Relaxed crystal structures

GeS (Cmcm), relaxed in r2SCAN+D4:
{"group": "Cmcm", "cell": {"a": 3.423, "b": 15.831, "c": 29.022}, "sites": [["Ge", "8f", 0, 0.9975, 0.0426], ["Ge", "8f", 0, 0.1388, 0.0793], ["Ge", "8f", 0, 0.1285, 0.1642], ["Ge", "8f", 0, 0.2639, 0.2064], ["S", "8f", 0, 0.4197, 0.0684], ["S", "8f", 0, 0.717, 0.0542], ["S", "8f", 0, 0.548, 0.1872], ["S", "8f", 0, 0.8436, 0.1823]]}

GeS (Cmcm), relaxed in r2SCAN+D4:
{"group": "Cmcm", "cell": {"a": 3.426, "b": 15.877, "c": 71.553}, "sites": [["Ge", "8f", 0, 0.9975, 0.0173], ["Ge", "8f", 0, 0.1382, 0.0323], ["Ge", "8f", 0, 0.1332, 0.0669], ["Ge", "8f", 0, 0.2739, 0.0818], ["Ge", "8f", 0, 0.2687, 0.1164], ["Ge", "8f", 0, 0.4093, 0.1314], ["Ge", "8f", 0, 0.4043, 0.166], ["Ge", "8f", 0, 0.5456, 0.1808], ["Ge", "8f", 0, 0.5358, 0.2153], ["Ge", "8f", 0, 0.671, 0.2323], ["S", "8f", 0, 0.4201, 0.0278], ["S", "8f", 0, 0.7156, 0.0218], ["S", "8f", 0, 0.5559, 0.0774], ["S", "8f", 0, 0.8514, 0.0714], ["S", "8f", 0, 0.6913, 0.1269], ["S", "8f", 0, 0.987, 0.1211], ["S", "8f", 0, 0.827, 0.1766], ["S", "8f", 0, 0.1234, 0.1705], ["S", "8f", 0, 0.9555, 0.2246], ["S", "8f", 0, 0.2504, 0.2225]]}
